Relaxed structures from a DFT study of a free-standing 1.78 nm thick (111) film of Ir (Fm-3m); 8 atomic layers, with 7.8 H atoms/nm² adsorbed in an ordered layer on the top face

They can include metastable forms, forms that only their symmetry keeps from distorting, and reference structures, such as a clean host or a free molecule. Many lattices were held, and may come from another functional.

A film (1 H and 16 Ir atoms), relaxed in PBEsol:
17
Lattice="4.0861 2.3591 0 -1.362 2.3591 0 0 0 30.6" pbc="T T F"
Ir -0.003 3.139 7.625
Ir 2.723 3.139 7.624
Ir 1.361 2.354 9.785
Ir 2.724 4.713 9.783
Ir -0.001 1.569 11.978
Ir 1.362 3.929 11.978
Ir 1.361 0.789 14.196
Ir 2.723 3.148 14.193
Ir -0.003 0.01 16.404
Ir 1.36 2.37 16.4
Ir -0.009 1.587 18.631
Ir 2.717 1.587 18.596
Ir 1.358 0.806 20.813
Ir 2.71 3.159 20.825
Ir 1.345 2.372 22.963
Ir 4.075 2.375 23.023
H 0.006 0.033 24.62

A film (1 H and 16 Ir atoms), relaxed in PBEsol:
17
Lattice="4.0861 2.3591 0 -1.362 2.3591 0 0 0 30.6" pbc="T T F"
Ir 1.356 0.809 7.614
Ir 2.716 3.167 7.614
Ir -0.004 0.022 9.775
Ir 1.358 2.381 9.775
Ir -0.002 1.594 11.969
Ir 2.721 1.593 11.97
Ir 1.362 0.805 14.186
Ir 2.725 3.165 14.186
Ir 0.002 0.017 16.393
Ir 1.362 2.375 16.393
Ir 0.005 1.589 18.601
Ir 2.724 1.586 18.61
Ir 1.365 0.8 20.811
Ir 2.729 3.161 20.789
Ir 0.006 0.015 22.94
Ir 1.376 2.377 23.041
H 2.078 1.203 24.214

A film (1 H and 16 Ir atoms), relaxed in PBEsol:
17
Lattice="4.0861 2.3591 0 -1.362 2.3591 0 0 0 30.6" pbc="T T F"
Ir 1.343 0.802 7.616
Ir 2.704 3.16 7.616
Ir 1.343 2.376 9.777
Ir 4.067 2.376 9.776
Ir -0.021 1.591 11.97
Ir 2.702 1.59 11.97
Ir 1.337 0.805 14.186
Ir 2.699 3.164 14.187
Ir 1.334 2.378 16.394
Ir 4.059 2.379 16.392
Ir -0.025 1.594 18.605
Ir 2.695 1.592 18.608
Ir 1.328 0.803 20.8
Ir 2.696 3.165 20.787
Ir 1.355 2.39 23.023
Ir 4.029 2.362 22.965
H 1.358 0.819 24.017

A film (1 H and 16 Ir atoms), relaxed in r2SCAN:
17
Lattice="4.0861 2.3591 0 -1.362 2.3591 0 0 0 30.6" pbc="T T F"
Ir 0.025 3.125 7.55
Ir 2.749 3.125 7.551
Ir -1.338 2.338 9.727
Ir 1.387 2.339 9.725
Ir 0.026 1.553 11.937
Ir 1.387 3.912 11.937
Ir 0.025 3.125 14.167
Ir 2.748 3.125 14.172
Ir -1.333 2.341 16.391
Ir 1.39 2.341 16.397
Ir 0.026 1.553 18.603
Ir 1.385 3.911 18.642
Ir 2.756 3.129 20.839
Ir 0.023 3.124 20.853
Ir -1.343 2.335 23
Ir 1.385 2.338 23.077
H 1.384 2.337 24.664

A film (1 H and 16 Ir atoms), relaxed in PBEsol:
17
Lattice="4.0861 2.3591 0 -1.362 2.3591 0 0 0 30.6" pbc="T T F"
Ir 1.358 0.784 7.601
Ir 2.72 3.143 7.601
Ir 1.36 2.358 9.76
Ir 4.084 2.358 9.761
Ir 0 1.573 11.955
Ir 2.724 1.573 11.954
Ir 1.363 0.787 14.171
Ir 2.725 3.147 14.169
Ir 0.002 0.002 16.378
Ir 1.364 2.361 16.375
Ir 0.002 1.574 18.588
Ir 2.727 1.575 18.589
Ir 1.367 0.79 20.779
Ir 2.728 3.148 20.779
Ir 0.028 0.016 22.953
Ir 1.346 2.35 22.985
H 2.701 1.56 24.004

A film (1 H and 16 Ir atoms), relaxed in r2SCAN:
17
Lattice="4.0861 2.3591 0 -1.362 2.3591 0 0 0 30.6" pbc="T T F"
Ir 1.364 0.788 7.538
Ir 2.726 3.147 7.538
Ir 0.001 0.001 9.712
Ir 1.363 2.36 9.713
Ir 0.004 1.575 11.925
Ir 2.726 1.574 11.923
Ir 1.364 0.788 14.158
Ir 2.727 3.147 14.156
Ir 0.003 0.002 16.382
Ir 1.364 2.361 16.381
Ir 0 1.573 18.608
Ir 2.724 1.573 18.614
Ir 1.368 0.79 20.824
Ir 2.73 3.149 20.818
Ir 0.027 0.016 23.006
Ir 1.345 2.35 23.046
H 2.678 1.547 24.059
